Relaxed structures from a DFT study of amorphous Ta36Al54N10; melt-quenched

They can include metastable forms, forms that only their symmetry keeps from distorting, and reference structures, such as a clean host or a free molecule. Many lattices were held, and may come from another functional. Learned potentials proposed many of the starting structures, and made any amorphous part.

A cell of the glass (76 Al, 14 N and 50 Ta atoms), relaxed in PBEsol with its volume free:
140
Lattice="13.0163 0 0 0 13.0163 0 0 0 13.0163" pbc="T T T"
Al 10.334 4.384 0.142
Ta 2.219 3.871 0.211
Al 1.631 1.165 0.295
Al 5.946 2.259 0.265
Al 12.543 2.767 0.35
Al 0.749 11.686 0.315
Ta 7.11 10.677 0.409
N 5.119 7.044 0.454
Al 11.049 11.783 0.53
Ta 5.235 4.947 0.653
N 12.327 6.217 0.739
Ta 10.018 1.541 0.81
Al 5.194 12.816 0.798
Al 9.661 9.42 1.014
Ta 12.522 9.474 1.18
Ta 8.041 3.606 1.477
Al 8.981 6.506 1.55
Al 6.698 8.022 1.5
Al 2.284 9.322 1.615
Al 12.533 0.514 1.791
Ta 3.715 2.026 1.892
Ta 0.921 6.188 1.909
Al 2.914 12.431 1.949
Al 9.085 12.219 2.052
N 6.474 4.73 2.242
Ta 4.071 7.306 2.245
Al 4.959 10.16 2.175
Al 11.332 7.312 2.422
Ta 6.918 0.689 2.546
Al 3.354 4.635 2.494
Ta 1.038 3.386 2.612
Al 11.445 2.802 2.763
N 3 10.731 2.755
N 2.172 7.705 2.901
Al 7.89 10.098 2.991
Ta 0.818 11.218 3.252
Ta 5.755 3.157 3.425
Al 9.615 4.686 3.37
Ta 10.73 10.276 3.406
Ta 9.018 1.919 3.517
Al 1.691 0.965 3.561
Ta 7.168 5.971 3.69
Ta 0.458 8.568 3.7
Al 12.145 5.228 3.937
Al 4.468 0.672 4.093
Ta 5.731 8.452 4.21
Ta 12.026 0.422 4.401
Al 4.572 5.576 4.528
Al 6.349 11.524 4.496
Al 1.688 5.231 4.558
Ta 3.629 10.409 4.639
Al 8.637 8.24 4.658
Ta 3.164 3.008 4.803
Ta 9.047 12.277 4.751
Al 3.034 7.774 4.855
N 10.148 1.019 5.029
N 4.585 12.09 5.056
Al 0.35 2.767 5.21
Al 6.964 1.218 5.313
Al 7.9 3.744 5.29
Al 11.187 8.177 5.317
N 2.692 1.036 5.359
Ta 10.655 3.116 5.492
Al 12.277 10.754 5.462
Al 9.771 5.806 5.697
Al 1.46 12.518 5.661
Al 0.444 7.068 6
Ta 1.567 9.666 6.343
N 12.688 0.445 6.445
Al 6.9 9.587 6.432
Ta 5.302 3.672 6.465
Al 5.499 6.991 6.476
Ta 9.81 10.204 6.561
Al 12.408 4.829 6.714
Ta 3.022 5.791 6.781
Al 5.027 11.808 6.852
Ta 10.55 0.407 6.968
Al 3.71 1.264 6.952
Al 7.439 5.493 7.157
Ta 7.924 12.048 7.235
N 10.195 2.436 7.426
Ta 3.982 9.034 7.494
Al 1.858 3.536 7.625
Al 9.025 7.645 7.564
Ta 12.423 2.282 7.766
Al 6.291 1.205 7.86
N 3.806 4.285 7.863
Al 12.087 9.29 7.916
Ta 12.958 12.022 7.929
Al 2.604 11.579 8.013
Ta 9.887 4.415 8.176
Al 11.458 6.766 8.226
Al 1.57 7.548 8.203
N 9.28 0.038 8.565
Al 7.186 3.476 8.783
Al 6.358 8.01 8.868
Al 8.367 9.81 8.938
Al 5.958 10.695 8.885
Al 1.938 1.227 9.011
Ta 4.984 5.705 8.95
Al 9.534 1.839 9.128
Ta 4.39 2.806 9.123
Ta 10.494 11.438 9.163
Al 1.278 9.745 9.274
Al 12.51 4.612 9.377
Ta 4.404 12.959 9.371
Al 1.89 5.594 9.755
Al 7.919 5.866 9.801
Al 12.338 0.809 9.995
N 12.414 11.909 10.027
Ta 7.846 12.508 10.012
Al 10.382 8.54 10.122
Al 3.585 7.821 10.205
Al 3.705 10.394 10.226
Ta 13 7.55 10.478
Ta 1.405 12.086 10.599
Al 6.206 1.462 10.723
Al 10.469 5.615 10.71
Al 1.034 2.79 10.963
Ta 11.238 2.909 11.021
Al 6.123 4.072 11.071
Al 6.603 9.405 11.106
Al 3.731 4.601 11.209
Al 10.19 0.354 11.431
Ta 8.551 2.756 11.441
Ta 12.072 10.378 11.422
Ta 3.548 1.65 11.524
Ta 5.859 6.799 11.499
Al 5.661 11.845 11.478
Al 9.262 10.742 11.621
Ta 1.714 9.462 11.969
Ta 12.974 5.206 12.116
Al 8.451 7.926 12.093
N 12.846 8.582 12.301
Al 7.937 5.318 12.409
Al 2.458 6.673 12.531
Al 3.268 11.739 12.454
Ta 7.811 0.299 12.746
Ta 11.106 7.454 12.666
Ta 4.444 8.956 12.758

A cell of the glass (76 Al, 14 N and 50 Ta atoms), relaxed in PBEsol with its volume free:
140
Lattice="12.9868 0 0 0 12.9868 0 0 0 12.9868" pbc="T T T"
Ta 3.522 1.486 0.007
Al 12.011 12.422 0.395
Ta 7.072 10.703 0.573
Al 6.073 2.492 0.849
Al 8.118 4.932 0.852
Al 11.703 5.967 0.936
Al 8.727 2.2 1.109
Al 2.347 8.828 1.085
N 9.013 10.397 1.143
Al 4.995 12.48 1.105
Al 11.299 1.639 1.335
Ta 11.045 10.096 1.303
Ta 4.007 4.095 1.431
Al 12.969 3.681 1.587
Ta 9.328 12.436 1.609
Ta 1.144 1.014 1.713
N 3.835 6.206 1.695
N 2.952 2.239 1.794
Al 5.841 5.998 1.949
Al 9.481 7.643 1.858
Al 12.845 8.11 1.882
Al 0.973 11.203 1.952
Al 6.329 8.631 2.103
Ta 1.736 5.908 2.245
Al 10.304 4.095 2.257
Al 4.162 10.181 2.287
Al 7.265 0.955 2.977
Ta 4.509 1.496 3.032
Ta 11.749 12.516 3.148
Ta 7.359 3.739 3.184
Ta 8.719 9.852 3.203
Ta 6.422 11.452 3.229
Ta 3.868 7.565 3.341
Ta 2.193 3.198 3.424
Al 9.89 1.586 3.471
Al 10.601 6.386 3.795
Ta 7.594 6.843 3.84
Al 12.091 9.752 3.792
Al 12.579 2.067 3.946
Al 1.862 9.902 4.127
Al 1.701 12.905 4.126
Ta 4.837 4.412 4.237
Al 12.906 4.818 4.194
N 8.7 5.161 4.204
Al 4.072 11.677 4.503
Ta 0.499 7.458 4.58
Ta 8.906 12.28 4.586
N 3.713 2.447 4.733
Al 5.789 9.131 4.665
Ta 10.279 3.931 4.831
Al 2.648 5.816 4.902
N 0.969 3.254 5.028
N 9.444 10.351 5.115
Al 6.085 2.265 5.192
Al 12.825 11.675 5.419
Ta 10.272 8.492 5.526
Al 8.544 1.942 5.551
Al 5.331 6.665 5.649
Al 6.362 12.625 5.726
Ta 7.528 4.722 5.851
Al 2.897 8.434 5.895
Ta 11.041 0.761 5.953
Al 3.742 0.879 6.036
Ta 2.676 3.477 6.302
Ta 11.629 6.06 6.321
Ta 7.655 10.272 6.306
Al 7.942 7.5 6.463
Ta 12.805 3.087 6.622
Ta 2.293 11.437 6.618
Ta 12.904 9.181 6.757
N 9.878 7.066 6.941
Al 4.849 10.458 6.924
Ta 10.559 10.908 6.882
Al 5.243 3.984 6.98
Al 1.307 6.16 7.177
N 12.656 1.139 7.288
Al 10.235 3.163 7.305
Al 8.563 12.876 7.296
Al 1.641 1.158 7.632
Al 7.845 2.978 7.883
Al 5.896 1.208 7.998
Al 4.243 7.588 7.988
Ta 12.823 12.183 8.016
Ta 9.178 5.533 8.101
N 1.071 10.478 8.091
Al 6.504 6.063 8.178
Al 6.497 8.826 8.37
Ta 10.783 8.164 8.465
Al 2.004 8.822 8.514
Al 11.828 4.662 8.632
Al 3.846 5.124 8.734
Al 3.73 2.462 8.764
Ta 6.587 11.626 8.817
Al 3.909 12.594 8.765
Ta 1.416 3.807 8.938
Al 8.889 10.123 8.887
Al 10.394 12.466 9.244
Ta 12.066 1.834 9.271
Ta 0.081 7.038 9.571
N 10.04 1.314 9.721
Ta 6.135 3.735 9.662
Al 12.642 9.782 9.737
Ta 4.322 9.91 9.682
Ta 7.906 1.034 9.822
Al 1.936 11.234 9.874
Ta 9.689 3.372 9.978
Al 8.496 7.74 10.063
Al 10.634 6.05 10.368
Ta 1.985 1.145 10.479
N 0.543 2.77 10.471
Ta 5.48 7.061 10.47
Al 2.302 5.974 10.572
Al 12.701 12.543 10.749
Al 7.95 5.377 10.79
Al 5.329 1.487 10.898
Al 6.784 9.62 10.942
N 3.944 8.273 10.972
Al 8.396 11.664 11.098
Ta 3.841 3.785 11.22
Al 12.726 4.55 11.167
Ta 2.026 8.777 11.213
Al 10.851 10.814 11.493
Al 5.233 11.859 11.472
Ta 10.142 1.065 11.823
Al 7.775 2.903 11.791
Ta 11.674 8.19 11.942
Ta 0.017 1.965 12.252
Al 5.901 4.917 12.357
Al 9.547 6.583 12.518
Al 9.067 9.215 12.491
N 1.684 0.599 12.576
Ta 10.467 3.753 12.603
Al 4.664 9.281 12.573
Al 0.27 10.189 12.629
Ta 2.53 11.695 12.579
Al 7.362 0.371 12.699
Al 0.909 6.818 12.678
Ta 7.014 7.426 12.68
Al 3.796 6.557 12.758
Al 1.796 4.28 12.871

A cell of the glass (76 Al, 14 N and 50 Ta atoms), relaxed in PBEsol with its volume free:
140
Lattice="13.0121 0 0 0 13.0121 0 0 0 13.0121" pbc="T T T"
Al 9.783 8.973 0.008
Al 6.954 2.91 0.11
Al 10.394 3.827 0.125
Al 12.584 5.419 0.09
Al 10.007 6.359 0.08
Ta 11.967 12.51 0.059
Ta 3.884 7.221 0.697
Al 12.038 9.945 0.797
Al 1.034 8.459 0.892
Ta 4.283 12.61 0.859
Al 7.684 10.39 1.074
Al 1.595 3.573 1.232
Al 7.804 5.206 1.212
N 12.992 2.628 1.27
Ta 1.271 0.886 1.508
Al 5.126 4.46 1.535
Ta 5.059 9.596 1.617
Ta 1.662 11.056 1.619
Al 9.229 12.74 1.59
Al 11.46 1.582 1.806
Ta 1.397 6.079 1.972
Ta 11.683 7.303 1.963
Al 9.055 2.714 2.176
Al 8.94 7.674 2.189
Ta 6.575 1.375 2.358
Al 6.135 6.95 2.372
N 3.772 11.138 2.356
Al 12.329 4.139 2.566
Ta 10.058 10.245 2.62
N 4.84 0.534 2.661
Ta 3.608 2.235 2.675
N 5.483 3.126 2.833
Ta 12.18 12.213 2.95
Al 3.761 5.973 3.123
Al 2.671 8.457 3.095
N 1.294 12.528 3.125
N 8.051 0.238 3.206
Al 12.74 9.519 3.212
Al 9.839 5.214 3.259
Ta 7.211 9.307 3.501
Al 3.354 12.669 3.474
Ta 7.113 3.916 3.765
Al 4.666 10.61 4.084
Al 9.841 12.775 4.097
Al 1.488 4.454 4.158
Al 0.246 7.121 4.186
N 2.543 2.87 4.253
Al 7.089 11.981 4.286
Ta 10.746 2.457 4.369
Ta 10.584 8.09 4.435
Al 7.851 6.642 4.52
Ta 1.492 1.093 4.601
Al 1.255 11.208 4.551
Ta 5.102 8.001 4.715
Ta 8.107 1.638 4.99
Al 9.049 10.379 5.134
Al 5.029 5.248 5.235
Al 11.603 5.315 5.25
Ta 2.626 6.658 5.388
Al 12.087 0.221 5.646
Ta 11.724 10.427 5.596
Al 2.798 9.323 5.731
Al 12.869 2.993 6.006
Al 3.086 3.219 5.993
Al 5.736 0.537 6.062
Ta 9.05 4.178 6.067
N 11.003 3.485 6.227
Al 7.306 8.686 6.175
Ta 3.18 12.225 6.219
N 2.535 1.24 6.412
Ta 6.148 3.222 6.608
Al 5.201 10.278 6.55
Al 9.234 12.607 6.632
Al 9.656 6.791 6.677
Ta 12.468 7.686 6.72
Ta 0.981 5.3 6.899
Ta 6.831 6.135 7.019
N 0.121 9.612 6.962
Al 0.815 11.376 7.215
Al 10.062 9.258 7.323
Ta 10.724 1.771 7.507
Ta 4.699 7.734 7.536
N 7.714 4.287 7.557
Ta 0.825 1.126 7.654
Al 7.531 10.942 7.658
Ta 4.115 4.963 7.785
Ta 11.418 4.777 7.925
Al 2.056 7.534 7.902
Ta 3.841 1.582 8.013
Al 7.996 1.631 7.977
Al 11.439 12.075 7.967
Al 3.121 10.053 8.217
Al 4.969 12.212 8.438
N 5.08 3.144 8.494
Al 1.988 3.576 8.671
Ta 7.941 8.189 8.689
Ta 8.934 5.49 8.889
Ta 12.585 9.578 8.998
Al 10.95 7.399 9.066
Al 5.708 9.707 9.176
Al 2.349 12.47 9.214
Ta 6.727 3.96 9.32
Al 12.442 2.738 9.493
Al 0.326 6.385 9.492
Al 9.388 10.563 9.473
Al 5.985 6.491 9.657
Al 9.701 2.996 9.793
Al 9.912 0.367 9.895
Al 7.067 12.254 10.049
Ta 3.158 5.958 10.073
Ta 12.747 12.819 10.24
Al 2.011 8.558 10.286
Al 1.917 1.678 10.378
Ta 4.241 3.362 10.446
Al 3.724 10.85 10.592
Al 7.336 1.77 10.755
Ta 11.236 5.101 10.817
Al 9.192 7.312 10.949
Ta 4.527 0.411 10.999
Al 1.167 4.19 11.14
Al 7.628 9.511 11.114
Al 11.191 10.472 11.245
N 6.44 3.477 11.337
N 11.313 0.719 11.443
Ta 4.871 8.312 11.355
Ta 8.363 4.74 11.551
Ta 12.119 7.889 11.617
Al 0.624 10.402 11.674
Ta 5.716 5.364 12.116
Al 1.6 6.758 12.105
Al 9.066 11.732 12.079
Ta 12.551 2.231 12.249
Ta 1.919 12.654 12.151
Al 5.682 10.891 12.26
Ta 9.591 1.429 12.474
Al 3.214 4.805 12.675
Al 3.067 9.754 12.74
Al 6.822 0.254 12.85
Al 3.331 2.031 12.838
Ta 7.115 7.67 12.973
